Relaxed surfaces of Tc7AlNb6 (R-3)

Miller indices refer to the conventional cell with roughly a = 11.8 Å, c = 5.5 Å. A slab's termination, or an adsorbate's site, needn't be the most stable one. Unless it was free, the lattice is the bulk crystal's, which may come from another functional.

A (01-12) slab (4 Al, 24 Nb and 28 Tc atoms), relaxed in r2SCAN:
56
Lattice="7.0574 0 0 0 11.81 0 0 0 24.9487" pbc="T T F"
Nb 4.106 10.947 7.64
Tc 0.585 5.098 7.655
Nb 5.633 3.381 7.881
Tc 2.097 9.331 7.961
Nb 7.032 7.567 8.189
Tc 3.561 1.686 8.301
Al 1.377 0.018 8.563
Tc 4.97 5.853 8.611
Tc 6.291 10.106 8.91
Nb 2.827 4.279 8.954
Tc 0.695 2.552 9.254
Nb 4.205 8.342 9.272
Nb 5.732 0.833 9.556
Tc 2.105 6.76 9.59
Nb 7.01 5.076 10.047
Tc 3.535 10.953 10.038
Tc 4.971 3.371 10.376
Nb 1.421 9.332 10.365
Nb 2.829 1.65 10.722
Tc 6.375 7.604 10.742
Tc 0.714 0.001 11.173
Al 4.248 5.907 11.185
Tc 2.124 4.204 11.505
Nb 5.652 10.159 11.549
Nb 0.007 2.496 11.921
Tc 3.528 8.461 11.871
Tc 4.919 0.851 12.248
Nb 1.474 6.739 12.215
Tc 6.372 5.054 12.701
Nb 2.759 10.976 12.733
Nb 4.227 3.409 13.027
Tc 0.705 9.254 13.078
Tc 2.11 1.701 13.444
Nb 5.639 7.556 13.4
Tc 3.519 5.904 13.776
Al 7.043 11.808 13.764
Nb 1.405 4.254 14.227
Tc 4.916 10.111 14.206
Tc 6.32 2.534 14.572
Nb 2.813 8.383 14.584
Nb 4.281 0.829 14.902
Tc 0.698 6.762 14.911
Nb 5.559 5.072 15.393
Tc 2.128 10.955 15.359
Tc 3.538 3.353 15.694
Nb 0.028 9.373 15.677
Nb 1.407 1.626 15.995
Tc 5 7.609 16.039
Tc 6.321 0.052 16.338
Al 2.857 5.887 16.386
Tc 0.673 4.219 16.648
Nb 4.259 10.148 16.759
Tc 2.137 8.384 16.987
Nb 5.658 2.523 17.067
Tc 3.649 0.807 17.294
Nb 0.127 6.768 17.308

A (13-41) slab (5 Al, 30 Nb and 35 Tc atoms), relaxed in r2SCAN with the first 26 atoms held:
70
Lattice="7.7301 0 0 1.2821 11.3021 0 0 0 27.1707" pbc="T T F"
Tc 6.449 7.635 11.329
Nb 2.534 11.15 11.475
Tc 5.169 3.363 11.703
Nb 1.302 6.844 11.859
Tc 5.14 10.433 12.049
Nb 7.771 2.68 12.228
Tc 3.86 6.163 12.425
Nb 7.679 9.645 12.622
Tc 2.581 1.893 12.801
Nb 6.419 5.482 12.99
Tc 2.552 8.962 13.146
Nb 5.187 1.176 13.374
Tc 1.271 4.691 13.521
Al 5.147 8.217 13.684
Tc 7.741 0.441 13.846
Nb 3.825 3.956 13.993
Tc 7.742 7.472 14.221
Nb 3.875 10.952 14.377
Tc 6.431 3.239 14.567
Nb 2.615 6.789 14.746
Tc 6.434 10.271 14.942
Nb 1.241 2.452 15.139
Tc 5.154 6.001 15.318
Nb 1.262 9.59 15.508
Tc 3.843 1.769 15.664
Nb 7.76 5.284 15.892
Tc 7.742 9.237 7.637
Nb 2.639 1.451 7.74
Tc 6.474 4.975 7.969
Nb 2.474 8.643 8.064
Tc 5.063 0.71 8.274
Nb 1.297 4.312 8.443
Tc 5.076 7.803 8.625
Al 7.73 0.01 8.706
Tc 3.782 3.406 8.83
Nb 7.669 7.053 8.953
Tc 3.842 10.614 9.193
Nb 6.441 2.746 9.285
Tc 2.488 6.353 9.494
Nb 6.452 9.844 9.686
Tc 1.284 2.059 9.854
Nb 5.098 5.529 10.02
Tc 1.321 9.104 10.278
Nb 3.881 1.36 10.495
Tc 7.721 4.838 10.641
Nb 3.907 8.355 10.849
Tc 6.443 0.589 11.017
Al 2.572 4.114 11.182
Tc 3.818 8.815 16.059
Al 6.447 1.026 16.175
Tc 2.567 4.561 16.366
Nb 6.378 8.076 16.488
Tc 1.297 0.286 16.731
Nb 5.127 3.769 16.877
Tc 1.243 7.343 17.149
Nb 5.214 10.921 17.326
Tc 7.723 3.073 17.489
Nb 3.833 6.565 17.724
Tc 7.821 10.094 17.869
Nb 2.564 2.387 18.086
Tc 6.463 5.829 18.185
Nb 2.657 9.422 18.361
Tc 5.261 1.704 18.532
Al 1.317 5.095 18.677
Tc 5.28 8.622 18.711
Nb 7.708 0.805 18.938
Tc 3.957 4.339 19.068
Nb 7.661 7.839 19.268
Tc 2.537 0.11 19.385
Nb 6.463 3.668 19.615

A (21-31) slab (4 Al, 24 Nb and 28 Tc atoms), relaxed in r2SCAN with the first 21 atoms held:
56
Lattice="7.0574 0 0 1.4146 9.8763 0 0 0 27.396" pbc="T T F"
Nb 4.25 1.469 12.124
Nb 1.359 2.847 12.137
Al 5.648 4.23 12.123
Nb 2.879 5.614 12.11
Nb 7.046 6.992 12.123
Nb 8.467 9.861 12.063
Nb 4.243 8.476 12.184
Tc 2.112 0.712 13.683
Tc 6.36 2.103 13.719
Tc 3.517 3.511 13.712
Tc 0.729 4.936 13.707
Tc 4.943 6.346 13.701
Tc 2.1 7.755 13.695
Tc 6.369 9.181 13.69
Nb 5.643 4.216 15.218
Nb 4.222 1.346 15.278
Nb 1.419 2.83 15.339
Nb 2.841 5.699 15.279
Nb 7.007 7.078 15.293
Al 4.239 8.461 15.279
Nb 1.47 9.844 15.265
Tc 7.678 4.967 7.649
Tc 2.196 7.67 7.619
Tc 3.489 3.438 7.657
Tc 4.988 6.388 7.658
Nb 1.428 2.784 8.89
Nb 2.804 5.634 8.931
Nb 7.054 7.137 8.919
Nb 4.257 1.467 8.997
Nb 5.653 4.255 8.985
Nb 4.16 8.456 8.953
Al 1.448 9.802 9.058
Tc 2.158 0.732 10.527
Tc 6.342 2.103 10.498
Tc 6.335 9.165 10.545
Tc 3.498 3.497 10.572
Tc 0.712 4.942 10.559
Tc 4.928 6.367 10.554
Tc 2.132 7.761 10.598
Tc 2.109 7.737 16.843
Tc 2.136 0.698 16.889
Tc 6.318 2.091 16.898
Tc 3.56 3.546 16.9
Tc 7.743 4.936 16.875
Tc 4.942 6.323 16.857
Tc 6.386 9.17 16.852
Al 1.409 2.817 18.236
Nb 4.201 1.332 18.419
Nb 5.669 4.312 18.406
Nb 4.227 8.43 18.411
Nb 7.035 0.018 18.499
Nb 2.835 5.611 18.503
Nb 7.09 7.07 18.492
Tc 4.908 6.282 19.744
Tc 6.362 9.248 19.741
Tc 2.131 7.76 19.751

A (4-3-11) slab (5 Al, 30 Nb and 35 Tc atoms), relaxed in r2SCAN with the first 26 atoms held:
70
Lattice="7.7301 0 0 -1.2821 11.3021 0 0 0 27.5636" pbc="T T F"
Tc 3.87 6.163 11.561
Nb 6.408 1.659 11.722
Tc -0.012 8.357 11.912
Nb 2.624 3.811 12.057
Tc 3.885 10.58 12.27
Nb 6.428 5.968 12.425
Tc 1.284 1.473 12.621
Al 2.583 8.217 12.82
Tc 5.164 3.658 13.019
Nb 6.468 10.466 13.215
Tc 1.281 5.854 13.37
Nb 3.824 1.321 13.583
Tc 5.178 8.077 13.728
Nb 0.04 3.473 13.918
Tc 1.296 10.271 14.079
Nb 3.835 5.768 14.239
Tc 6.426 1.164 14.429
Nb 0.051 7.919 14.575
Tc 2.594 3.386 14.787
Nb 3.855 10.077 14.942
Tc 6.441 5.582 15.139
Al 1.291 1.023 15.337
Tc 2.59 7.767 15.536
Nb 5.176 3.272 15.732
Tc 6.437 9.963 15.888
Nb 1.25 5.43 16.1
Nb 2.606 9.048 7.668
Al -1.274 11.253 7.987
Tc 1.437 6.841 8.183
Nb 3.897 2.252 8.363
Tc 5.043 8.903 8.466
Nb -0.113 4.373 8.661
Tc 1.357 11.141 8.789
Nb 3.914 6.488 8.893
Tc 6.429 2.041 9.128
Nb -0.057 8.824 9.171
Tc 2.52 4.204 9.429
Nb 3.953 11.031 9.528
Nb 1.264 1.876 9.82
Tc 6.475 6.45 9.763
Tc 2.587 8.659 10.143
Al 5.146 4.125 10.312
Tc 6.463 10.836 10.555
Nb 1.313 6.363 10.682
Tc 3.852 1.783 10.826
Nb 5.111 8.501 11.062
Tc -0.005 3.977 11.162
Nb 1.327 10.675 11.399
Tc 3.881 0.872 16.261
Nb 5.186 7.581 16.46
Tc -0.008 3.073 16.641
Nb 1.271 9.868 16.781
Tc 3.871 5.247 16.959
Nb 6.468 0.715 17.102
Tc 0.025 7.464 17.353
Nb 2.559 2.9 17.46
Tc 3.862 9.683 17.709
Al 6.455 5.148 17.823
Tc 1.261 0.61 18.055
Nb 2.582 7.418 18.242
Tc 5.152 2.798 18.38
Nb 6.45 9.539 18.54
Tc 1.407 5.045 18.655
Nb 3.895 0.456 18.886
Tc 5.11 7.184 18.926
Nb -0.015 2.64 19.193
Tc 1.256 9.529 19.244
Nb 3.842 4.8 19.469
Tc 6.469 0.378 19.575
Tc 2.618 2.496 19.907

A (40-41) slab (5 Al, 30 Nb and 35 Tc atoms), relaxed in r2SCAN with the first 25 atoms held:
70
Lattice="9.9771 0 0 2.9873 9.5193 0 0 0 26.1291" pbc="T T F"
Tc 8.975 1.378 11.035
Al 8.976 6.591 11.188
Tc 5.99 2.285 11.341
Nb 6.044 7.527 11.516
Tc 2.983 3.242 11.665
Nb 3.003 8.491 11.792
Tc 9.991 4.171 12.022
Nb 9.953 9.358 12.175
Tc 6.982 5.127 12.346
Nb 4.012 0.897 12.517
Tc 3.974 6.083 12.671
Nb 0.985 1.763 12.901
Tc 10.982 7.012 13.027
Nb 7.92 2.727 13.176
Tc 7.974 7.969 13.351
Al 4.989 3.663 13.504
Tc 4.99 8.876 13.657
Nb 2.057 4.599 13.832
Tc 8.973 0.314 13.981
Nb 8.992 5.563 14.108
Tc 6.003 1.243 14.337
Nb 5.965 6.429 14.491
Tc 2.995 2.199 14.662
Nb 3.011 7.488 14.833
Tc 9.963 3.155 14.987
Tc 4.988 0.388 7.628
Nb 5.036 5.592 7.703
Tc 2.008 1.492 7.945
Nb 11.927 6.571 8.014
Tc 8.943 2.486 8.268
Nb 8.877 7.633 8.349
Tc 5.953 3.459 8.512
Nb 5.914 8.669 8.532
Tc 3.026 4.381 8.715
Al 9.973 0.022 8.925
Tc 10.048 5.314 9.028
Nb 7.073 0.935 9.135
Tc 6.928 6.23 9.34
Nb 4.003 1.873 9.461
Tc 3.981 7.075 9.639
Nb 0.974 2.776 9.821
Tc 10.961 8.063 9.989
Nb 8.001 3.826 10.147
Tc 7.957 8.993 10.373
Nb 4.968 4.683 10.614
Tc 2.004 0.389 10.712
Nb 1.928 5.632 10.876
Nb 9.965 8.376 15.192
Tc 6.99 4.096 15.351
Nb 6.941 9.328 15.459
Tc 3.992 5.066 15.672
Al 1.012 0.732 15.762
Tc 10.999 5.918 16.016
Nb 8.05 1.657 16.172
Tc 7.974 6.882 16.343
Nb 4.986 2.626 16.457
Tc 4.999 7.828 16.736
Nb 1.949 3.46 16.836
Tc 12.024 8.769 16.97
Tc 5.942 0.162 17.236
Nb 8.965 4.53 17.191
Nb 5.97 5.351 17.508
Tc 2.975 1.027 17.635
Tc 9.947 2.11 17.834
Nb 2.958 6.26 17.752
Al 10.021 7.423 17.95
Tc 7.11 3.122 18.09
Nb 7.064 8.394 18.331
Tc 3.969 3.972 18.393
Nb 3.971 9.352 18.527

A (13-41) slab (10 Al, 60 Nb and 70 Tc atoms), relaxed in r2SCAN:
140
Lattice="11.3746 0 0 -1.7425 15.3616 0 0 0 27.3674" pbc="T T F"
Tc 9.197 1.068 7.661
Nb 0.843 5.267 7.765
Nb -0.01 12.969 7.754
Tc 4.817 1.834 7.964
Tc 3.947 9.447 7.964
Nb 7.933 5.972 8.097
Nb 7.158 13.935 8.061
Tc 0.396 2.737 8.301
Tc -0.394 10.419 8.305
Nb 3.567 6.847 8.438
Nb 2.691 14.566 8.435
Tc 7.509 3.589 8.611
Al 0.025 0.014 8.724
Al -0.848 7.706 8.724
Tc 6.578 11.164 8.653
Tc 2.932 4.302 8.832
Tc 2.074 12.017 8.824
Nb 6.998 0.85 8.953
Nb 6.088 8.566 8.999
Tc 10.099 5.076 9.204
Tc 9.24 12.732 9.203
Nb 2.578 1.591 9.279
Nb 1.71 9.25 9.273
Tc 5.708 5.915 9.505
Tc 4.856 13.616 9.482
Nb 8.775 10.05 9.639
Nb 9.646 2.374 9.734
Tc 1.318 6.624 9.892
Tc 0.444 14.324 9.872
Nb 5.195 3.241 10.002
Nb 4.307 10.924 10.013
Tc 8.299 7.386 10.229
Tc 7.465 15.077 10.288
Nb 0.918 3.981 10.511
Nb 0.041 11.656 10.493
Tc 4.808 0.554 10.628
Tc 3.944 8.232 10.626
Nb 7.003 12.403 10.836
Nb 7.872 4.743 10.896
Tc 0.44 1.35 11.039
Tc -0.452 9.02 11.015
Al 3.5 5.586 11.183
Al 2.626 13.272 11.175
Tc 7.426 2.113 11.322
Tc 6.556 9.782 11.311
Nb 10.491 6.42 11.514
Nb 9.619 14.096 11.523
Tc 3.062 2.92 11.676
Tc 2.179 10.592 11.667
Nb 5.21 14.833 11.849
Nb 6.077 7.153 11.872
Tc 9.191 11.418 12.045
Tc 10.068 3.754 12.091
Nb 2.675 0.28 12.232
Nb 1.792 7.96 12.232
Tc 5.683 4.536 12.427
Tc 4.815 12.217 12.397
Nb 8.712 8.83 12.618
Nb 9.584 1.147 12.661
Tc 1.31 5.343 12.827
Tc 0.43 13.02 12.819
Nb 5.304 1.927 12.965
Nb 4.428 9.604 12.968
Tc 8.325 6.164 13.155
Tc 7.453 13.834 13.152
Nb 0.888 2.659 13.389
Nb 0.009 10.34 13.378
Tc 3.931 6.944 13.501
Tc 3.064 14.62 13.497
Al 7.871 3.494 13.697
Al 7.005 11.173 13.67
Tc 0.437 0.046 13.87
Tc -0.43 7.722 13.867
Nb 3.492 4.327 13.989
Nb 2.613 12.007 13.978
Tc 7.422 0.832 14.215
Tc 6.551 8.503 14.213
Nb 10.448 5.062 14.399
Nb 9.571 12.739 14.403
Tc 3.071 1.646 14.549
Tc 2.192 9.324 14.54
Nb 6.164 5.836 14.749
Nb 5.292 13.519 14.707
Tc 9.193 10.13 14.941
Tc 10.06 2.449 14.97
Nb 1.709 6.706 15.135
Nb 0.826 14.386 15.135
Tc 5.685 3.248 15.322
Tc 4.807 10.912 15.277
Nb 8.798 7.513 15.496
Nb 7.923 15.195 15.518
Tc 1.322 4.074 15.7
Tc 0.439 11.746 15.691
Nb 5.257 0.57 15.845
Nb 4.385 8.246 15.854
Tc 7.45 12.554 16.045
Tc 8.32 4.884 16.056
Al 0.875 1.394 16.193
Al 0.001 9.081 16.184
Tc 3.061 13.317 16.328
Tc 3.954 5.646 16.352
Nb 7.873 2.263 16.532
Nb 7.004 9.924 16.472
Tc -0.442 6.434 16.741
Tc -1.307 14.112 16.739
Nb 3.46 3.011 16.875
Nb 2.583 10.685 16.856
Tc 6.576 7.281 17.138
Tc 5.668 14.951 17.079
Nb 10.569 3.743 17.354
Nb 9.681 11.425 17.365
Tc 3.057 0.342 17.495
Tc 2.183 8.042 17.476
Nb 5.23 12.292 17.633
Nb 6.101 4.616 17.728
Tc 10.02 1.051 17.885
Tc 9.168 8.751 17.862
Nb 1.791 5.416 18.094
Nb 0.923 13.075 18.088
Tc 5.636 1.934 18.164
Tc 4.777 9.59 18.164
Nb 8.788 6.1 18.368
Nb 7.878 13.816 18.414
Tc 1.427 2.649 18.543
Tc 0.569 10.364 18.535
Al 4.349 6.96 18.643
Al 3.476 14.652 18.643
Tc 8.298 3.502 18.714
Tc 7.367 11.077 18.757
Nb 0.81 0.1 18.932
Nb -0.066 7.819 18.929
Tc 3.895 4.247 19.062
Tc 3.106 11.929 19.066
Nb 7.717 0.731 19.306
Nb 6.943 8.694 19.27
Tc -0.446 5.219 19.404
Tc -1.316 12.833 19.404
Nb 3.511 1.697 19.613
Nb 2.659 9.399 19.603
Tc 5.679 13.598 19.706
